Relaxed structures: P63/mmc V2GaC(0001) on P63/mmc Hf(0001)

9 cells of V2GaC(0001) on 7 of Hf(0001), with [2-1-10] along [5-4-10]; the film is strained by −3.6% and −3.6% in the plane and +2.8% along its normal. The learned potential PET-MAD placed the film on the substrate, for up to three pairs of terminations. DFT then relaxed up to 6 Å on each side of the interface, with the rest of the substrate held and the rest of the film rigid, and the same atoms of each slab alone.

The interface (18 C, 18 Ga, 35 Hf and 36 V atoms), relaxed in r2SCAN+rVV10:
107
Lattice="-1.5914 8.269 0 -6.3655 -5.5126 0 0 0 38.4" pbc="T T F"
Hf -6.369 -1.838 7.456
Hf -3.186 -1.838 7.456
Hf -4.778 0.919 7.456
Hf -1.595 0.919 7.456
Hf -6.369 3.675 7.456
Hf -3.186 3.675 7.456
Hf -1.595 6.431 7.456
Hf -6.366 -3.676 9.877
Hf -4.775 -0.92 9.877
Hf -1.592 -0.92 9.877
Hf -6.366 1.836 9.877
Hf -3.183 1.836 9.877
Hf -4.775 4.593 9.877
Hf -1.592 4.593 9.877
Hf -6.365 -1.837 12.439
Hf -3.183 -1.837 12.439
Hf -4.774 0.919 12.439
Hf -1.591 0.919 12.439
Hf -6.365 3.675 12.439
Hf -3.183 3.675 12.439
Hf -1.591 6.431 12.439
Hf -6.341 -3.665 14.95
Hf -4.779 -0.915 14.92
Hf -6.382 1.83 14.947
Hf -1.606 -0.886 14.953
Hf -3.193 1.87 14.975
Hf -4.749 4.603 14.97
Hf -1.615 4.583 14.97
Hf -6.334 -1.829 17.439
Hf -3.224 -1.797 17.436
Hf -4.796 0.872 17.439
Hf -6.387 3.605 17.441
Hf -3.189 3.673 17.422
Hf -1.641 6.478 17.443
Hf -1.518 0.936 17.454
V -4.225 -3.609 19.917
V -4.781 -0.912 19.901
V -7.394 -0.049 19.924
V -0.015 -0.002 19.862
V -2.735 0.912 19.918
V -5.335 1.883 19.917
V -0.567 2.71 19.915
V -3.673 6.431 19.918
V -3.196 3.679 20.015
C -5.832 -3.992 21.033
C -1.605 -0.294 21.036
C -6.92 1.522 21.037
C -3.704 -2.123 21.073
C -6.369 -1.26 21.071
C -4.287 0.615 21.079
C -2.146 2.431 21.077
C -4.796 3.384 21.079
C -2.643 5.201 21.08
V -5.313 -2.468 22.211
V -3.189 -0.612 22.211
V -5.862 0.3 22.212
V -1.064 1.215 22.203
V -3.737 2.135 22.235
V -6.388 3.053 22.203
V -1.595 3.967 22.234
V -4.257 4.902 22.239
V -2.137 6.737 22.206
Ga -4.255 -3.679 24.349
Ga -2.133 -1.828 24.349
Ga -4.784 -0.917 24.342
Ga -0.012 0 24.346
Ga -2.66 0.923 24.348
Ga -5.326 1.834 24.349
Ga -0.531 2.753 24.348
Ga -1.077 5.515 24.349
Ga -3.194 3.676 24.353
V -5.317 -2.451 26.472
V -3.195 -0.614 26.472
V -5.848 0.305 26.472
V -1.073 1.224 26.472
V -3.726 2.143 26.472
V -6.378 3.061 26.472
V -1.604 3.98 26.472
V -4.256 4.899 26.472
V -2.134 6.736 26.472
C -5.847 -3.983 27.625
C -3.726 -2.145 27.625
C -6.378 -1.226 27.625
C -1.604 -0.308 27.625
C -4.256 0.611 27.625
C -6.908 1.53 27.625
C -2.134 2.449 27.625
C -4.786 3.367 27.625
C -2.665 5.205 27.625
V -4.254 -3.677 28.76
V -2.132 -1.84 28.76
V -4.785 -0.921 28.76
V -0.011 -0.002 28.76
V -2.663 0.917 28.76
V -5.315 1.835 28.76
V -0.541 2.754 28.76
V -3.193 3.673 28.76
V -1.072 5.51 28.76
Ga -5.311 -2.448 30.908
Ga -3.19 -0.611 30.908
Ga -5.842 0.308 30.908
Ga -1.068 1.227 30.908
Ga -3.72 2.145 30.908
Ga -6.372 3.064 30.908
Ga -1.598 3.983 30.908
Ga -4.25 4.902 30.908
Ga -2.129 6.739 30.908

The strained slab of P63/mmc V2GaC(0001) alone (18 C, 18 Ga and 36 V atoms), relaxed in r2SCAN+rVV10:
72
Lattice="-1.5914 8.269 0 -6.3655 -5.5126 0 0 0 24" pbc="T T F"
V -4.259 -3.68 6.542
V -2.137 -1.842 6.542
V -4.789 -0.923 6.542
V -0.015 -0.004 6.542
V -2.668 0.914 6.542
V -5.32 1.833 6.542
V -0.545 2.752 6.542
V -3.198 3.671 6.542
V -1.076 5.508 6.542
C -5.853 -3.993 7.623
C -3.731 -2.155 7.623
C -6.383 -1.237 7.623
C -1.609 -0.318 7.623
C -4.261 0.601 7.623
C -6.913 1.52 7.623
C -2.139 2.438 7.623
C -4.792 3.357 7.623
C -2.67 5.195 7.623
V -5.322 -2.463 8.792
V -3.201 -0.625 8.792
V -5.853 0.293 8.792
V -1.079 1.212 8.792
V -3.731 2.131 8.792
V -6.383 3.05 8.792
V -1.609 3.968 8.792
V -4.262 4.887 8.792
V -2.14 6.725 8.792
Ga -4.26 -3.684 10.933
Ga -2.138 -1.846 10.933
Ga -4.79 -0.927 10.933
Ga -0.016 -0.009 10.933
Ga -2.668 0.91 10.933
Ga -5.321 1.829 10.933
Ga -0.547 2.748 10.933
Ga -3.199 3.667 10.933
Ga -1.077 5.504 10.933
V -5.32 -2.457 13.056
V -3.198 -0.619 13.056
V -5.85 0.299 13.056
V -1.076 1.218 13.056
V -3.728 2.137 13.056
V -6.381 3.056 13.056
V -1.606 3.974 13.056
V -4.259 4.893 13.056
V -2.137 6.731 13.056
C -5.85 -3.988 14.209
C -3.728 -2.151 14.209
C -6.38 -1.232 14.209
C -1.606 -0.313 14.209
C -4.259 0.605 14.209
C -6.911 1.524 14.209
C -2.137 2.443 14.209
C -4.789 3.362 14.209
C -2.667 5.199 14.209
V -4.257 -3.683 15.344
V -2.135 -1.845 15.344
V -4.787 -0.927 15.344
V -0.013 -0.008 15.344
V -2.666 0.911 15.344
V -5.318 1.83 15.344
V -0.544 2.748 15.344
V -3.196 3.667 15.344
V -1.074 5.505 15.344
Ga -5.314 -2.454 17.492
Ga -3.192 -0.617 17.492
Ga -5.844 0.302 17.492
Ga -1.07 1.221 17.492
Ga -3.723 2.14 17.492
Ga -6.375 3.059 17.492
Ga -1.601 3.977 17.492
Ga -4.253 4.896 17.492
Ga -2.131 6.734 17.492

The interface (18 C, 18 Ga, 35 Hf and 36 V atoms), relaxed in r2SCAN+rVV10:
107
Lattice="-1.5914 8.269 0 -6.3655 -5.5126 0 0 0 38.4" pbc="T T F"
Hf -6.369 -1.838 7.506
Hf -3.186 -1.838 7.506
Hf -4.778 0.919 7.506
Hf -1.595 0.919 7.506
Hf -6.369 3.675 7.506
Hf -3.186 3.675 7.506
Hf -1.595 6.431 7.506
Hf -6.366 -3.676 9.927
Hf -4.775 -0.92 9.927
Hf -1.592 -0.92 9.927
Hf -6.366 1.836 9.927
Hf -3.183 1.836 9.927
Hf -4.775 4.593 9.927
Hf -1.592 4.593 9.927
Hf -6.365 -1.837 12.49
Hf -3.183 -1.837 12.49
Hf -4.774 0.919 12.49
Hf -1.591 0.919 12.49
Hf -6.365 3.675 12.49
Hf -3.183 3.675 12.49
Hf -1.591 6.431 12.49
Hf -6.331 -3.662 15.021
Hf -4.771 -0.892 15.017
Hf -1.599 -0.943 15.021
Hf -6.388 1.826 15.02
Hf -3.197 1.868 15.015
Hf -1.563 4.593 15.019
Hf -4.764 4.599 15.083
Hf -1.589 0.911 17.406
Hf -6.332 -1.898 17.496
Hf -3.304 -1.774 17.491
Hf -4.725 0.973 17.492
Hf -6.376 3.532 17.492
Hf -3.043 3.72 17.489
Hf -1.677 6.43 17.503
Ga -0.443 -0.153 19.843
Ga -3.08 0.449 19.846
Ga -1.23 2.43 19.849
Ga -4.753 -3.53 19.917
Ga -5.193 -0.994 19.906
Ga -6.088 1.519 19.895
Ga -4.076 3.116 19.909
Ga -1.465 4.973 19.897
Ga -3.85 5.902 19.913
V -5.871 -2.735 22.043
V -3.688 -0.981 22.028
V -1.594 0.894 22.015
V -4.276 1.766 22.038
V -6.888 2.779 22.033
V -2.179 3.644 22.02
V -2.6 6.409 22.038
V -6.381 -0.018 22.084
V -4.773 4.567 22.081
C -6.373 -4.283 23.169
C -4.256 -2.472 23.188
C -6.933 -1.544 23.186
C -2.108 -0.637 23.161
C -4.769 0.255 23.184
C -7.409 1.236 23.193
C -2.672 2.111 23.161
C -5.3 3.035 23.188
C -3.183 4.895 23.189
V -4.785 -3.994 24.328
V -2.647 -2.153 24.327
V -5.315 -1.249 24.332
V -0.526 -0.305 24.323
V -3.178 0.583 24.315
V -5.829 1.517 24.331
V -1.081 2.437 24.319
V -3.711 3.348 24.33
V -1.597 5.204 24.337
Ga -5.837 -2.771 26.454
Ga -3.715 -0.933 26.454
Ga -6.367 -0.014 26.454
Ga -1.593 0.905 26.454
Ga -4.245 1.823 26.454
Ga -6.898 2.742 26.454
Ga -2.124 3.661 26.454
Ga -4.776 4.58 26.454
Ga -2.654 6.417 26.454
V -4.777 -3.994 28.603
V -2.656 -2.156 28.603
V -5.308 -1.237 28.603
V -0.534 -0.319 28.603
V -3.186 0.6 28.603
V -5.838 1.519 28.603
V -1.064 2.438 28.603
V -3.717 3.357 28.603
V -1.595 5.194 28.603
C -6.369 -4.3 29.762
C -4.248 -2.462 29.762
C -6.9 -1.544 29.762
C -2.126 -0.625 29.762
C -4.778 0.294 29.762
C -7.43 1.213 29.762
C -2.656 2.132 29.762
C -5.308 3.05 29.762
C -3.187 4.888 29.762
V -5.841 -2.769 30.862
V -3.719 -0.932 30.862
V -6.372 -0.013 30.862
V -1.597 0.906 30.862
V -4.25 1.825 30.862
V -6.902 2.743 30.862
V -2.128 3.662 30.862
V -4.78 4.581 30.862
V -2.658 6.418 30.862

The strained slab of P63/mmc V2GaC(0001) alone (18 C, 18 Ga and 36 V atoms), relaxed in r2SCAN+rVV10:
72
Lattice="-1.5914 8.269 0 -6.3655 -5.5126 0 0 0 25.6" pbc="T T F"
Ga -4.777 -3.997 7.314
Ga -2.655 -2.157 7.331
Ga -5.309 -1.246 7.332
Ga -0.531 -0.322 7.331
Ga -3.189 0.597 7.313
Ga -5.833 1.517 7.332
Ga -1.07 2.433 7.331
Ga -3.713 3.359 7.332
Ga -1.589 5.196 7.314
V -5.842 -2.781 9.482
V -3.72 -0.943 9.482
V -6.372 -0.024 9.482
V -1.598 0.894 9.481
V -4.25 1.813 9.482
V -6.902 2.732 9.482
V -2.128 3.652 9.482
V -4.781 4.57 9.482
V -2.658 6.406 9.482
C -6.371 -4.309 10.624
C -4.249 -2.471 10.624
C -6.901 -1.552 10.624
C -2.127 -0.634 10.623
C -4.779 0.286 10.624
C -7.431 1.204 10.624
C -2.657 2.123 10.624
C -5.31 3.042 10.624
C -3.189 4.879 10.624
V -4.779 -4 11.77
V -2.657 -2.162 11.77
V -5.309 -1.244 11.771
V -0.535 -0.325 11.77
V -3.187 0.594 11.77
V -5.839 1.513 11.77
V -1.065 2.432 11.77
V -3.717 3.351 11.77
V -1.596 5.188 11.77
Ga -5.839 -2.774 13.898
Ga -3.717 -0.937 13.898
Ga -6.369 -0.018 13.898
Ga -1.595 0.901 13.898
Ga -4.247 1.82 13.898
Ga -6.9 2.738 13.898
Ga -2.126 3.657 13.898
Ga -4.778 4.576 13.898
Ga -2.656 6.413 13.898
V -4.779 -3.997 16.048
V -2.658 -2.16 16.048
V -5.31 -1.241 16.048
V -0.536 -0.322 16.048
V -3.188 0.597 16.048
V -5.84 1.515 16.048
V -1.066 2.434 16.048
V -3.718 3.353 16.048
V -1.597 5.19 16.048
C -6.371 -4.304 17.206
C -4.25 -2.466 17.206
C -6.902 -1.547 17.206
C -2.128 -0.628 17.206
C -4.78 0.29 17.206
C -7.432 1.209 17.206
C -2.658 2.128 17.206
C -5.31 3.047 17.206
C -3.189 4.884 17.206
V -5.843 -2.773 18.306
V -3.721 -0.935 18.306
V -6.373 -0.017 18.306
V -1.599 0.902 18.306
V -4.252 1.821 18.306
V -6.904 2.74 18.306
V -2.13 3.658 18.306
V -4.782 4.577 18.306
V -2.66 6.415 18.306
